Relaxed surfaces of CdBe3Te4 (P-43m)

Miller indices refer to the conventional cell with roughly a = 5.8 Å. A slab's termination, or an adsorbate's site, needn't be the most stable one. Unless it was free, the lattice is the bulk crystal's, which may come from another functional.

A (110) slab (9 Be, 3 Cd and 12 Te atoms), relaxed in r2SCAN+rVV10 with the first 8 atoms held:
24
Lattice="5.8714 0 0 0 8.3034 0 0 0 24.9114" pbc="T T F"
Be 0 0 11.342
Te 4.296 1.924 11.342
Cd 0 4.152 11.342
Te 4.296 6.38 11.342
Te 1.575 0 13.266
Be 2.936 2.076 13.418
Be 2.936 6.228 13.418
Te 1.575 4.152 13.57
Te 4.159 2.276 7.109
Te 4.159 6.027 7.109
Cd 5.523 0 7.557
Be 5.443 4.152 7.771
Te 1.575 4.152 9.088
Be 2.956 2.072 9.238
Be 2.956 6.232 9.238
Te 1.606 0 9.419
Te 4.356 2.203 15.433
Te 4.356 6.1 15.433
Be 0.005 4.152 15.514
Cd 0.169 0 15.698
Be 2.593 2.125 17.049
Be 2.593 6.179 17.049
Te 1.36 4.152 17.579
Te 1.83 0 17.934

A (100) slab (9 Be, 3 Cd and 12 Te atoms), relaxed in r2SCAN+rVV10:
24
Lattice="5.8714 0 0 0 5.8714 0 0 0 31.9942" pbc="T T F"
Be 2.936 0 8.541
Te 4.31 1.76 8.494
Te 1.562 4.111 8.494
Cd 0 0 9.998
Be 2.936 2.936 10.219
Te 1.543 1.541 11.71
Te 4.328 4.331 11.71
Be 2.936 0 13.069
Be 0 2.936 13.068
Te 4.291 1.582 14.425
Te 1.58 4.289 14.425
Cd 0 0 15.997
Be 2.936 2.936 15.997
Te 1.582 1.58 17.569
Te 4.289 4.291 17.569
Be 2.936 0 18.926
Be 0 2.936 18.925
Te 4.331 1.543 20.284
Te 1.541 4.328 20.284
Be 2.936 2.936 21.775
Cd 0 0 21.996
Te 1.76 1.562 23.501
Be 0 2.936 23.453
Te 4.111 4.31 23.501

A (210) slab (12 Be, 4 Cd and 16 Te atoms), relaxed in r2SCAN+rVV10 with the first 14 atoms held:
32
Lattice="5.8714 0 0 0 13.1289 0 0 0 26.196" pbc="T T F"
Be 2.936 5.252 11.129
Be 0 11.816 11.129
Te 4.296 0.512 11.737
Te 1.575 7.173 11.929
Cd 0 2.626 12.442
Be 2.936 9.19 12.442
Te 1.575 11.208 12.954
Te 4.296 4.739 13.146
Be 2.936 0 13.754
Be 0 6.564 13.754
Te 4.296 8.39 14.363
Te 1.575 1.921 14.555
Be 2.936 3.939 15.067
Cd 0 10.503 15.067
Te 3.907 2.237 7.743
Cd 5.685 0.357 7.995
Be 5.303 3.749 9.022
Te 4.079 5.753 8.998
Te 1.67 12.212 9.276
Be 2.807 1.228 9.801
Cd 5.538 7.735 10.107
Te 1.479 3.325 10.255
Te 4.277 10.059 10.527
Te 1.356 5.834 15.715
Te 4.235 12.623 15.72
Be 2.513 7.906 15.88
Be 5.707 1.39 16.407
Be 2.689 1.792 17.029
Te 4.378 3.357 17.006
Be 2.379 11.861 17.098
Te 1.602 9.644 17.264
Te 1.222 0.488 18.26

A (331) slab (24 Be, 8 Cd and 32 Te atoms), relaxed in r2SCAN+rVV10 with the first 27 atoms held:
64
Lattice="8.3034 0 0 4.1517 18.0969 0 0 0 24.2691" pbc="T T F"
Te 2.228 2.277 9.983
Te 6.076 2.277 9.983
Te 4.152 11.499 10.18
Be 4.152 3.81 10.344
Cd 8.303 3.81 10.344
Be 6.228 12.858 10.344
Be 10.379 12.858 10.344
Te 8.303 17.284 11.231
Te 2.228 7.991 11.33
Te 6.076 7.991 11.33
Te 4.152 17.214 11.527
Be 2.076 0.476 11.691
Be 6.228 0.476 11.691
Be 4.152 9.525 11.691
Cd 8.303 9.525 11.691
Te 4.152 4.902 12.578
Te 6.076 13.706 12.677
Te 10.531 13.706 12.677
Te 8.303 4.832 12.874
Be 2.076 6.191 13.038
Be 6.228 6.191 13.038
Be 4.152 15.24 13.038
Cd 8.303 15.24 13.038
Te 4.152 10.617 13.925
Te 1.924 1.324 14.024
Te 6.38 1.324 14.024
Te 8.303 10.547 14.221
Te 8.303 0.279 7.087
Te 6.438 8.773 7.235
Te 10.169 8.773 7.235
Te 8.303 17.852 7.32
Cd 4.152 9.973 7.906
Be 2.123 0.822 8.061
Be 6.181 0.822 8.061
Be 8.303 9.852 8.166
Te 8.303 5.779 8.505
Te 4.152 5.584 8.661
Te 6.376 14.553 8.659
Te 10.231 14.553 8.659
Cd 4.152 16.145 8.796
Be 2.091 6.95 8.901
Be 6.212 6.95 8.901
Be 8.303 15.966 8.958
Te 8.303 11.578 9.893
Be 8.303 2.854 14.426
Be 6.203 11.942 14.395
Be 10.404 11.942 14.395
Cd 4.152 2.944 14.532
Be 8.303 8.372 15.145
Be 6.239 17.421 15.194
Be 10.368 17.421 15.194
Te 4.152 16.284 15.37
Te 1.902 6.984 15.47
Te 6.402 6.984 15.47
Cd 4.152 8.462 15.467
Te 8.303 16.364 15.887
Be 8.303 13.992 16.435
Be 2.016 4.854 16.577
Be 6.287 4.854 16.577
Cd 4.152 13.915 16.693
Te 8.303 3.563 16.815
Te 6.456 12.576 16.793
Te 10.15 12.576 16.793
Te 4.152 3.944 17.205
